Relaxed structures from a DFT study of a Ti vacancy in a stack of monoclinic HfO2(001) between Ti3AlC(001) electrodes

They can include metastable forms and reference structures, such as a clean host or a free molecule. Learned potentials proposed many of the starting structures, and made any amorphous part.

A periodic cell (Al24C16Hf60O120Ti55, net moment 1.4 μB), relaxed in r2SCAN:
275
Lattice="11.465 0 0 0.1213 11.555 0 -0.1703 -0.0264 27.0617" pbc="T T T"
Al 5.319 0.03 0.017
Al 11.052 0.029 0.049
Ti 5.667 3.119 -0.002
Ti 2.638 6.072 0.038
Al 8.428 8.839 0.024
Al 8.334 3.089 0.244
Al 5.495 5.793 0.21
Al 2.6 8.807 0.186
Ti 1.088 1.55 1.84
Ti 6.957 10.191 1.849
Ti 3.925 1.606 1.852
Ti 1.191 4.392 1.885
Ti 9.74 7.358 1.947
C 2.511 0.121 1.955
Ti 6.776 1.493 2.025
C 11.155 2.997 2.05
Ti 3.998 4.43 2.035
Ti 6.935 7.344 2.001
C 5.485 8.764 2.001
Ti 9.8 10.227 1.978
Ti 4.121 10.267 2.02
C 8.257 0.106 2.056
Ti 9.702 1.557 2.081
C 5.426 2.997 2.08
Ti 9.813 4.513 2.148
C 2.589 5.881 2.101
C 8.333 5.889 2.079
Ti 1.094 7.253 2.054
Ti 4.036 7.326 2.135
C 11.221 8.776 2.052
Ti 1.206 10.21 2.088
Ti 6.902 4.432 2.232
Al 5.402 0.097 4.107
Al 11.129 0.114 4.122
Ti 2.594 0.214 4.066
Al 2.55 2.984 4.139
Al 8.3 2.98 4.145
Ti 11.277 3.04 4.15
Ti 11.126 8.719 4.146
Al 2.639 8.759 4.091
Ti 5.611 8.847 4.113
Ti 8.328 11.547 4.146
Ti 5.317 2.896 4.158
Ti 2.511 5.77 4.173
Al 5.462 5.889 4.168
Al 11.201 5.897 4.166
Ti 8.401 6.014 4.221
Al 8.377 8.785 4.178
Ti 1.306 10.118 6.048
Ti 9.638 1.611 6.109
Ti 4.002 7.374 6.141
C 2.522 0.104 6.158
C 5.447 2.983 6.226
Ti 6.954 4.385 6.172
Ti 9.85 4.551 6.247
C 5.512 8.778 6.202
Ti 4.189 10.315 6.196
C 8.285 0.091 6.253
Ti 6.727 1.407 6.252
Ti 1.048 1.486 6.278
C 11.153 2.99 6.262
Ti 4.029 4.447 6.266
C 2.595 5.88 6.277
Ti 1.047 7.204 6.312
Ti 6.883 7.284 6.285
C 11.235 8.79 6.254
Ti 3.92 1.595 6.369
Ti 1.209 4.365 6.43
C 8.34 5.909 6.396
Ti 7.065 10.098 6.45
Ti 9.958 10.365 6.404
Ti 9.664 7.489 6.542
Al 8.355 2.966 8.043
Al 2.677 8.85 8.043
Al 5.447 5.823 8.138
Ti 2.527 11.534 8.228
Al 5.321 0.046 8.333
Ti 8.203 0.331 8.339
Al 2.624 3.041 8.297
Ti 5.558 3.11 8.268
Al 11.157 5.81 8.275
Ti 5.436 8.566 8.278
Al 11.441 8.96 8.29
Ti 11.1 2.657 8.356
Ti 2.719 6.132 8.405
Ti 8.313 5.517 8.554
Al 8.588 9.055 8.657
O 3.243 3.167 10.033
O 10.382 5.909 9.976
O 2.304 0.484 10.067
O 11.43 8.841 10.102
O 8.015 0.859 10.212
O 5.827 8.275 10.152
O 0.126 2.29 10.284
O 5.204 11.47 10.274
O 2.502 6.646 10.418
O 7.577 4.798 10.492
Hf 10.871 4.125 10.939
Hf 6.395 6.399 10.896
Hf 1.854 8.464 10.862
Hf 3.949 1.528 10.971
Hf 7.707 2.777 11.08
Hf 10.038 7.617 11.101
Hf 8.807 10.789 11.115
Hf 3.141 4.905 11.257
Hf 0.784 0.666 11.386
O 5.729 2.486 11.436
Hf 5.379 9.77 11.361
O 10.362 0.078 11.694
O 1.163 4.63 11.703
O 8.105 7.192 11.658
O 3.456 9.361 11.706
O 9.56 3.045 12.116
O 5.048 5.363 12.098
O 7.261 10.035 12.247
O 0.457 7.637 12.288
O 2.698 0.811 12.465
O 1.218 10.219 12.483
O 3.509 3.193 12.598
O 10.353 5.512 12.576
O 5.806 7.83 12.65
O 8.041 0.904 12.678
O 9.656 8.857 12.799
O 7.338 3.826 13.017
O 0.427 1.71 13.08
O 2.793 6.106 13.089
O 5.041 10.854 13.146
Hf 5.383 3.538 13.444
Hf 9.872 1.247 13.521
Hf 0.761 5.841 13.494
Hf 7.682 8.176 13.473
Hf 3.042 10.467 13.545
Hf 11.418 9.188 13.846
Hf 9.035 4.549 13.851
Hf 4.48 6.839 13.906
Hf 6.839 11.495 13.932
Hf 2.214 2.265 14.011
O 5.763 1.728 14.258
O 1.267 4.048 14.34
O 8.189 6.389 14.279
O 3.553 8.636 14.296
O 10.542 11.021 14.321
O 9.953 2.886 14.832
O 5.409 5.15 14.824
O 0.855 7.488 14.877
O 7.754 9.801 14.861
O 3.064 0.516 14.984
O 8.438 0.803 15.204
O 3.859 3.106 15.199
O 10.77 5.434 15.173
O 6.227 7.733 15.201
O 1.615 10.037 15.164
O 10.294 8.817 15.619
O 8.017 4.256 15.705
O 1.111 1.924 15.789
O 3.515 6.566 15.793
O 5.861 11.205 15.802
Hf 4.753 1.421 16.149
Hf 0.196 3.759 16.13
Hf 7.116 6.06 16.125
Hf 2.541 8.347 16.138
Hf 9.447 10.665 16.113
Hf 8.5 2.454 16.525
Hf 10.845 7.065 16.523
Hf 1.602 0.108 16.587
Hf 3.941 4.733 16.554
Hf 6.284 9.359 16.553
O 6.495 2.164 16.9
O 1.936 4.466 16.917
O 4.272 9.098 16.91
O 11.184 11.31 16.949
O 8.844 6.717 16.959
O 10.384 2.714 17.466
O 5.84 5.035 17.505
O 1.272 7.324 17.509
O 8.184 9.644 17.51
O 3.509 0.395 17.56
O 8.793 0.56 17.778
O 4.227 2.855 17.785
O 11.139 5.189 17.797
O 6.586 7.493 17.811
O 2.023 9.788 17.829
O 8.132 3.507 18.348
O 10.482 8.14 18.335
O 1.235 1.11 18.411
O 3.589 5.705 18.436
O 5.92 10.342 18.419
Hf 10.681 0.834 18.74
Hf 6.129 3.159 18.736
Hf 1.575 5.452 18.764
Hf 8.479 7.789 18.775
Hf 3.921 10.076 18.788
Hf 2.981 1.817 19.19
Hf 9.856 4.185 19.155
Hf 5.325 6.472 19.193
Hf 0.742 8.762 19.192
Hf 7.662 11.086 19.171
O 6.61 1.346 19.532
O 1.982 3.588 19.51
O 4.333 8.239 19.549
O 11.34 10.596 19.616
O 9.038 6.04 19.67
O 10.743 2.505 20.037
O 1.646 7.09 20.125
O 8.559 9.412 20.15
O 3.88 0.139 20.157
O 6.255 4.781 20.163
O 9.235 0.41 20.367
O 4.669 2.743 20.355
O 0.119 5.032 20.448
O 7.002 7.356 20.42
O 2.445 9.648 20.541
O 8.772 3.857 20.949
O 11.121 8.418 21.001
O 6.624 10.806 21.007
O 1.949 1.489 21.081
O 4.342 6.178 21.061
Hf 5.516 1.013 21.34
Hf 0.985 3.314 21.345
Hf 7.91 5.666 21.439
Hf 3.386 7.951 21.439
Hf 10.282 10.298 21.402
Hf 9.23 2.052 21.717
Hf 4.84 4.331 21.8
Hf 0.217 6.648 21.817
Hf 7.088 9.001 21.829
Hf 2.457 11.232 21.927
O 2.784 3.961 22.116
O 7.27 1.636 22.225
O 5.078 8.733 22.217
O 0.502 10.902 22.385
O 11.125 2.272 22.503
O 9.721 5.98 22.494
O 2.087 6.861 22.668
O 4.23 0.036 22.791
O 6.674 4.642 22.831
O 9.05 9.234 22.755
O 9.55 0.236 22.941
O 5.02 2.46 22.896
O 7.419 7.201 22.98
O 0.512 4.735 23.147
O 2.834 9.34 23.299
O 8.853 3.15 23.572
O 11.316 7.781 23.605
O 4.427 5.319 23.673
O 6.766 10.092 23.67
O 1.931 0.72 23.877
Hf 2.466 4.885 23.925
Hf -0.077 0.865 23.979
Hf 9.31 7.4 24.044
Hf 6.971 2.539 24.079
Hf 4.793 9.779 24.122
Hf 3.772 1.585 24.334
Hf 10.267 4.334 24.312
Hf 6.147 6.161 24.433
Hf 8.63 10.683 24.369
Hf 1.607 8.147 24.504
O 5.358 7.977 24.88
O 7.621 0.824 24.973
O 2.659 3.216 25.021
O 8.228 5.923 24.986
O 11.121 2.627 25.051
O 2.268 6.409 25.178
O 5.36 2.375 25.309
O 10.54 11.267 25.321
O 9.014 8.869 25.399
O 4.314 11.455 25.423
Al 2.441 3.034 26.944
Ti 5.219 8.493 26.914
Ti 2.572 11.425 26.925
Ti 7.964 0.368 27.002
Ti 10.904 3.029 26.968
Ti 8.055 5.674 26.975
Al 10.939 5.823 26.985
Ti 11.094 8.71 27.009

A periodic cell (Al24C16Hf60O120Ti55, net moment 0.1 μB), relaxed in r2SCAN:
275
Lattice="11.465 0 0 0.1213 11.555 0 -0.1703 -0.0264 27.0617" pbc="T T T"
Al 5.269 0.025 0.018
Al 11.005 0.025 0.049
Ti 5.624 3.106 0.008
Ti 2.595 6.054 0.04
Al 8.379 8.832 0.018
Al 8.29 3.083 0.236
Al 5.443 5.781 0.212
Al 2.548 8.801 0.172
Ti 1.074 1.568 1.837
Ti 6.877 10.209 1.848
Ti 3.909 1.566 1.87
Ti 1.113 4.412 1.898
Ti 9.725 7.306 1.929
C 2.465 0.111 1.967
C 8.208 0.096 2.035
Ti 6.759 1.515 2.029
Ti 3.928 4.397 2.037
Ti 1.076 7.269 2.037
Ti 6.909 7.356 1.987
C 5.434 8.754 1.993
C 11.171 8.761 2.023
Ti 4.04 10.228 2.017
Ti 9.721 10.186 1.969
Ti 9.674 1.526 2.055
C 5.378 2.988 2.098
C 11.111 2.984 2.059
Ti 9.739 4.469 2.145
C 2.541 5.869 2.108
C 8.284 5.875 2.075
Ti 4.005 7.295 2.123
Ti 1.13 10.225 2.056
Ti 6.833 4.444 2.236
Ti 8.146 0.011 4.112
Al 5.343 0.09 4.122
Al 11.077 0.102 4.095
Ti 2.517 0.194 4.073
Al 2.503 2.977 4.145
Ti 11.095 8.691 4.112
Al 2.569 8.758 4.11
Ti 5.53 8.832 4.104
Al 8.306 8.761 4.126
Ti 5.286 2.899 4.183
Al 8.261 2.957 4.176
Ti 11.218 3.005 4.162
Ti 2.467 5.781 4.18
Al 5.408 5.885 4.178
Al 11.15 5.871 4.183
Ti 8.337 5.971 4.205
Ti 1.118 10.189 6.091
C 2.474 0.089 6.166
C 8.215 0.077 6.2
Ti 9.694 1.484 6.174
Ti 6.835 4.419 6.192
Ti 3.99 7.332 6.163
C 11.162 8.744 6.242
C 5.446 8.766 6.19
Ti 9.722 10.142 6.23
Ti 4.07 10.258 6.2
Ti 1.073 1.542 6.306
Ti 6.74 1.462 6.281
C 5.393 2.968 6.287
C 11.107 2.973 6.277
Ti 3.931 4.401 6.271
Ti 9.741 4.464 6.264
C 2.543 5.877 6.292
Ti 1.067 7.28 6.332
Ti 6.912 7.364 6.302
Ti 3.912 1.541 6.37
C 8.264 5.872 6.373
Ti 9.716 7.32 6.443
Ti 6.905 10.18 6.392
Ti 1.109 4.411 6.452
Al 2.534 8.885 8.031
Al 8.281 2.924 8.068
Al 5.407 5.86 8.121
Al 11.172 11.353 8.215
Ti 2.326 0.018 8.278
Al 5.305 0.05 8.349
Ti 8.272 0.188 8.312
Al 2.578 3.04 8.299
Al 11.121 5.803 8.274
Ti 5.361 8.608 8.271
Ti 11.093 2.654 8.403
Ti 5.342 3.184 8.356
Ti 2.665 6.172 8.427
Ti 8.286 5.547 8.526
Al 8.457 8.936 8.499
O 3.552 3.227 9.916
O 2.46 0.729 10.028
O 10.435 5.896 9.975
O 5.754 8.271 10.131
O 8.016 0.868 10.177
O 0.238 2.395 10.337
O 11.254 8.79 10.311
O 5.246 11.487 10.29
O 2.473 6.71 10.424
O 7.612 4.824 10.494
Hf 1.729 8.576 10.792
Hf 6.438 6.436 10.889
Hf 4.036 1.57 11.027
Hf 10.937 4.151 10.974
Hf 7.774 2.801 11.104
Hf 8.875 10.859 11.081
Hf 3.19 4.972 11.225
Hf 0.832 0.66 11.253
Hf 10.165 7.476 11.271
Hf 5.399 9.775 11.374
O 5.819 2.523 11.468
O 8.131 7.253 11.64
O 10.385 0.145 11.738
O 1.23 4.66 11.721
O 3.453 9.406 11.668
O 5.097 5.388 12.079
O 9.614 3.104 12.15
O 7.332 10.061 12.222
O 2.734 0.788 12.443
O 0.56 7.616 12.394
O 1.225 10.217 12.469
O 3.544 3.188 12.55
O 10.403 5.588 12.582
O 5.839 7.865 12.641
O 8.093 0.942 12.656
O 9.7 8.812 12.877
O 0.473 1.694 13.047
O 7.384 3.859 13.038
O 2.868 6.073 13.111
O 5.087 10.849 13.152
Hf 5.421 3.56 13.436
Hf 9.95 1.25 13.518
Hf 0.851 5.848 13.539
Hf 7.722 8.203 13.476
Hf 3.064 10.465 13.51
Hf 9.082 4.567 13.872
Hf 4.533 6.864 13.911
Hf 11.47 9.191 13.877
Hf 6.893 11.517 13.915
Hf 2.23 2.245 13.977
O 5.797 1.741 14.237
O 1.3 4.03 14.341
O 8.225 6.407 14.277
O 3.578 8.637 14.288
O 10.579 11.023 14.336
O 9.997 2.899 14.845
O 5.456 5.168 14.821
O 0.911 7.483 14.934
O 7.792 9.819 14.861
O 3.097 0.524 14.969
O 8.471 0.813 15.196
O 3.898 3.123 15.172
O 10.816 5.437 15.179
O 6.262 7.751 15.197
O 1.652 10.043 15.159
O 8.061 4.272 15.709
O 10.346 8.827 15.655
O 1.141 1.917 15.775
O 3.563 6.578 15.803
O 5.904 11.223 15.792
Hf 4.78 1.429 16.126
Hf 0.23 3.751 16.131
Hf 7.146 6.073 16.122
Hf 2.575 8.351 16.142
Hf 9.48 10.673 16.114
Hf 8.533 2.458 16.52
Hf 3.974 4.735 16.544
Hf 10.884 7.066 16.542
Hf 6.317 9.379 16.547
Hf 1.637 0.11 16.577
O 6.523 2.177 16.886
O 1.969 4.475 16.912
O 4.308 9.115 16.904
O 8.876 6.723 16.961
O 11.216 11.318 16.952
O 3.539 0.401 17.549
O 10.415 2.714 17.473
O 5.871 5.039 17.501
O 1.312 7.328 17.535
O 8.214 9.649 17.513
O 8.821 0.565 17.777
O 4.252 2.859 17.773
O 11.171 5.188 17.802
O 6.613 7.498 17.807
O 2.052 9.79 17.827
O 8.16 3.507 18.347
O 1.264 1.114 18.405
O 3.62 5.699 18.439
O 10.512 8.131 18.354
O 5.949 10.35 18.417
Hf 10.713 0.834 18.739
Hf 6.157 3.161 18.725
Hf 1.607 5.453 18.764
Hf 8.505 7.788 18.774
Hf 3.95 10.079 18.78
Hf 3.009 1.819 19.18
Hf 9.883 4.184 19.155
Hf 5.352 6.474 19.187
Hf 0.775 8.762 19.198
Hf 7.69 11.09 19.169
O 6.635 1.348 19.528
O 2.005 3.586 19.508
O 4.352 8.24 19.542
O 11.362 10.594 19.617
O 9.059 6.037 19.673
O 10.768 2.503 20.042
O 1.672 7.086 20.137
O 3.9 0.141 20.151
O 6.277 4.781 20.159
O 8.583 9.413 20.153
O 4.692 2.743 20.347
O 9.256 0.41 20.367
O 0.14 5.03 20.449
O 7.023 7.358 20.416
O 2.464 9.646 20.537
O 8.79 3.852 20.949
O 11.146 8.416 21.008
O 6.647 10.807 21.007
O 1.964 1.484 21.075
O 4.367 6.178 21.061
Hf 5.535 1.013 21.333
Hf 1.004 3.308 21.339
Hf 7.923 5.661 21.434
Hf 3.404 7.947 21.434
Hf 10.294 10.291 21.398
Hf 9.241 2.05 21.717
Hf 4.857 4.328 21.792
Hf 0.234 6.643 21.818
Hf 7.107 9 21.826
Hf 2.471 11.23 21.917
O 2.804 3.951 22.114
O 7.283 1.637 22.227
O 5.094 8.738 22.21
O 0.515 10.901 22.377
O 11.132 2.286 22.516
O 9.732 5.965 22.502
O 2.105 6.86 22.672
O 4.244 0.034 22.784
O 6.683 4.642 22.831
O 9.067 9.225 22.762
O 9.561 0.23 22.942
O 5.033 2.456 22.894
O 7.427 7.198 22.973
O 0.541 4.726 23.136
O 2.846 9.338 23.292
O 8.858 3.145 23.577
O 11.325 7.765 23.611
O 4.434 5.313 23.669
O 6.782 10.08 23.675
O 1.94 0.715 23.867
Hf 2.486 4.872 23.926
Hf -0.066 0.845 23.967
Hf 9.312 7.378 24.049
Hf 6.975 2.535 24.084
Hf 4.803 9.786 24.111
Hf 3.776 1.583 24.323
Hf 10.311 4.291 24.288
Hf 6.139 6.174 24.426
Hf 8.65 10.669 24.376
Hf 1.618 8.137 24.492
O 5.335 7.978 24.874
O 7.626 0.813 24.967
O 2.654 3.204 25.027
O 8.176 5.967 25.017
O 11.131 2.592 25.064
O 2.244 6.39 25.179
O 5.356 2.366 25.312
O 10.575 11.228 25.309
O 9.039 8.853 25.416
O 4.296 11.451 25.417
Ti 5.173 8.485 26.908
Ti 2.53 11.428 26.934
Ti 7.911 0.36 26.996
Al 2.41 3.022 26.956
Ti 10.873 3.012 26.971
Ti 7.997 5.673 26.98
Al 10.893 5.802 26.962
Ti 11.033 8.709 26.98

A periodic cell (Al24C16Hf60O120Ti55, net moment 0.2 μB), relaxed in r2SCAN:
275
Lattice="11.465 0 0 0.1213 11.555 0 -0.1703 -0.0264 27.0617" pbc="T T T"
Ti 5.636 3.071 0.021
Ti 2.613 6.032 0.046
Al 8.385 8.8 0.024
Al 5.396 11.543 0.024
Al 11.138 11.55 0.055
Al 5.458 5.749 0.222
Al 2.562 8.77 0.189
Al 8.3 3.048 0.25
Ti 1.1 1.544 1.841
Ti 3.932 1.514 1.885
Ti 1.117 4.389 1.9
Ti 9.749 7.263 1.937
Ti 6.878 10.185 1.859
C 2.477 0.076 1.999
Ti 6.778 1.482 2.046
Ti 3.932 4.346 2.042
Ti 6.933 7.329 1.995
C 5.448 8.719 2.013
C 11.185 8.729 2.018
Ti 9.721 10.142 1.973
Ti 4.042 10.182 2.035
C 8.22 0.06 2.058
Ti 9.696 1.482 2.065
C 5.393 2.949 2.111
C 11.125 2.949 2.062
C 2.559 5.835 2.109
C 8.299 5.841 2.077
Ti 1.11 7.253 2.064
Ti 1.136 10.2 2.077
Ti 6.842 4.411 2.245
Ti 9.745 4.426 2.158
Ti 4.033 7.25 2.155
Al 11.081 0.07 4.104
Ti 2.528 0.157 4.118
Al 2.591 8.723 4.149
Al 8.322 8.727 4.142
Ti 11.087 8.678 4.105
Ti 5.559 8.801 4.129
Ti 8.271 11.517 4.141
Al 5.342 0.033 4.173
Ti 5.296 2.835 4.194
Al 2.522 2.92 4.152
Al 8.273 2.914 4.188
Ti 11.245 2.967 4.162
Ti 2.492 5.705 4.182
Al 5.438 5.834 4.175
Al 11.173 5.841 4.182
Ti 8.36 5.939 4.214
Ti 4.068 7.231 6.106
Ti 1.081 10.205 6.082
C 2.478 0.004 6.247
C 8.232 0.028 6.228
Ti 9.717 1.435 6.187
Ti 6.839 4.392 6.194
C 5.456 8.713 6.228
C 11.198 8.696 6.198
Ti 6.768 1.425 6.312
Ti 1.124 1.532 6.325
C 5.407 2.917 6.29
C 11.127 2.937 6.266
Ti 3.931 4.326 6.265
Ti 9.753 4.417 6.251
C 2.579 5.841 6.3
Ti 1.147 7.262 6.272
Ti 6.974 7.35 6.311
Ti 4.013 10.127 6.294
Ti 9.708 10.08 6.291
Ti 3.94 1.458 6.417
Ti 1.127 4.379 6.439
C 8.29 5.828 6.385
Ti 9.742 7.277 6.43
Ti 6.896 10.155 6.446
Al 8.304 2.91 8.062
Al 5.418 5.8 8.116
Al 11.15 5.805 8.249
Al 11.388 8.775 8.233
Al 11.141 11.472 8.226
Ti 8.224 0.218 8.341
Al 2.599 3.023 8.31
Ti 5.393 3.129 8.35
Ti 5.411 8.505 8.283
Ti 2.387 11.46 8.338
Ti 11.1 2.683 8.394
Ti 2.708 6.224 8.394
Al 5.387 11.533 8.393
Ti 8.315 5.499 8.546
Al 8.473 8.884 8.568
O 3.543 3.257 9.917
O 10.311 5.893 9.923
O 2.475 0.779 10.003
O 11.348 8.614 10.042
O 7.976 0.888 10.198
O 5.743 8.268 10.162
O 5.138 -0.002 10.331
O 0.256 2.44 10.348
O 2.587 6.891 10.324
O 7.593 4.817 10.486
Hf 10.918 4.184 10.945
Hf 6.432 6.437 10.884
Hf 1.765 8.645 10.908
Hf 4.025 1.616 11.036
Hf 7.774 2.816 11.11
Hf 8.865 10.878 11.093
Hf 0.832 0.685 11.208
Hf 3.186 5.04 11.153
Hf 10.08 7.49 11.217
Hf 5.427 9.82 11.355
O 5.809 2.57 11.463
O 1.219 4.789 11.639
O 10.389 0.148 11.732
O 8.115 7.195 11.701
O 3.484 9.464 11.661
O 9.616 3.138 12.147
O 5.072 5.419 12.064
O 7.326 10.086 12.236
O 0.523 7.696 12.313
O 2.722 0.813 12.433
O 3.518 3.24 12.534
O 1.235 10.207 12.478
O 10.388 5.644 12.555
O 8.092 0.98 12.665
O 5.838 7.893 12.656
O 9.693 8.862 12.809
O 0.467 1.711 13.042
O 7.375 3.896 13.038
O 2.842 6.169 13.046
O 5.091 10.874 13.156
Hf 5.405 3.593 13.422
Hf 9.955 1.28 13.512
Hf 0.841 5.89 13.497
Hf 7.704 8.226 13.489
Hf 3.077 10.509 13.524
Hf 6.769 -0.005 13.92
Hf 9.075 4.603 13.865
Hf 4.516 6.895 13.896
Hf 11.44 9.229 13.874
Hf 2.216 2.28 13.957
O 5.784 1.773 14.229
O 1.283 4.077 14.295
O 8.233 6.443 14.301
O 3.575 8.675 14.284
O 10.571 11.05 14.337
O 9.989 2.931 14.835
O 5.443 5.202 14.806
O 0.889 7.523 14.886
O 7.787 9.848 14.865
O 3.091 0.558 14.962
O 8.468 0.84 15.201
O 3.886 3.155 15.161
O 10.807 5.469 15.161
O 6.256 7.778 15.202
O 1.644 10.076 15.16
O 10.319 8.848 15.639
O 8.053 4.297 15.702
O 1.135 1.955 15.761
O 3.533 6.598 15.775
O 5.894 11.252 15.793
Hf 4.77 1.461 16.122
Hf 0.217 3.782 16.114
Hf 7.139 6.098 16.125
Hf 2.564 8.382 16.133
Hf 9.465 10.702 16.12
Hf 8.526 2.487 16.516
Hf 3.965 4.764 16.534
Hf 10.868 7.089 16.53
Hf 6.307 9.406 16.55
Hf 1.626 0.144 16.573
O 6.515 2.2 16.882
O 1.958 4.497 16.895
O 4.297 9.129 16.902
O 11.209 11.341 16.947
O 8.869 6.739 16.967
O 3.53 0.424 17.543
O 10.41 2.741 17.462
O 5.86 5.06 17.495
O 1.297 7.352 17.509
O 8.205 9.671 17.515
O 8.814 0.586 17.779
O 4.244 2.882 17.767
O 11.161 5.21 17.791
O 6.606 7.518 17.81
O 2.044 9.813 17.824
O 8.152 3.527 18.343
O 10.502 8.154 18.344
O 1.255 1.138 18.398
O 3.608 5.729 18.423
O 5.938 10.37 18.416
Hf 10.705 0.85 18.739
Hf 6.149 3.176 18.724
Hf 1.598 5.468 18.754
Hf 8.498 7.803 18.778
Hf 3.939 10.093 18.782
Hf 3.003 1.837 19.177
Hf 9.877 4.201 19.151
Hf 5.343 6.49 19.186
Hf 0.766 8.779 19.191
Hf 7.682 11.105 19.173
O 6.628 1.364 19.529
O 2.001 3.606 19.502
O 4.349 8.257 19.545
O 11.355 10.611 19.614
O 9.054 6.052 19.672
O 10.76 2.519 20.035
O 3.892 0.154 20.148
O 1.664 7.1 20.123
O 6.268 4.794 20.154
O 8.575 9.426 20.154
O 4.684 2.754 20.347
O 9.249 0.422 20.368
O 0.133 5.042 20.444
O 7.017 7.368 20.419
O 2.458 9.657 20.537
O 8.783 3.861 20.945
O 11.14 8.427 21.003
O 6.636 10.815 21.007
O 1.955 1.495 21.066
O 4.354 6.185 21.055
Hf 5.526 1.022 21.336
Hf 0.993 3.318 21.337
Hf 7.917 5.669 21.434
Hf 3.394 7.956 21.435
Hf 10.287 10.3 21.398
Hf 9.232 2.06 21.718
Hf 4.849 4.337 21.794
Hf 0.227 6.653 21.814
Hf 7.1 9.008 21.831
Hf 2.465 11.244 21.915
O 2.796 3.957 22.111
O 7.276 1.639 22.23
O 5.089 8.737 22.215
O 0.51 10.905 22.374
O 11.127 2.283 22.508
O 9.729 5.973 22.493
O 2.097 6.86 22.667
O 4.24 0.033 22.785
O 6.677 4.648 22.825
O 9.063 9.228 22.761
O 9.555 0.233 22.944
O 5.024 2.46 22.901
O 7.423 7.2 22.979
O 0.531 4.725 23.139
O 2.842 9.332 23.298
O 8.851 3.147 23.578
O 11.32 7.769 23.609
O 4.429 5.314 23.672
O 6.777 10.081 23.678
O 1.935 0.722 23.853
Hf 2.479 4.862 23.929
Hf -0.073 0.848 23.967
Hf 9.31 7.377 24.047
Hf 6.973 2.526 24.094
Hf 4.799 9.772 24.116
Hf 3.774 1.569 24.331
Hf 10.296 4.299 24.298
Hf 6.145 6.161 24.431
Hf 8.65 10.666 24.38
Hf 1.616 8.126 24.498
O 5.341 7.969 24.883
O 7.632 0.808 24.976
O 2.66 3.195 25.032
O 8.199 5.933 25.004
O 11.123 2.595 25.061
O 2.244 6.378 25.183
O 5.36 2.335 25.323
O 10.576 11.222 25.31
O 9.022 8.842 25.414
O 4.282 11.428 25.424
Ti 5.183 8.451 26.925
Ti 7.918 0.331 27.01
Al 2.422 2.992 26.964
Ti 10.88 2.991 26.975
Ti 8.015 5.633 26.977
Al 10.909 5.777 26.973
Ti 11.053 8.679 26.989
Ti 2.54 11.394 26.956
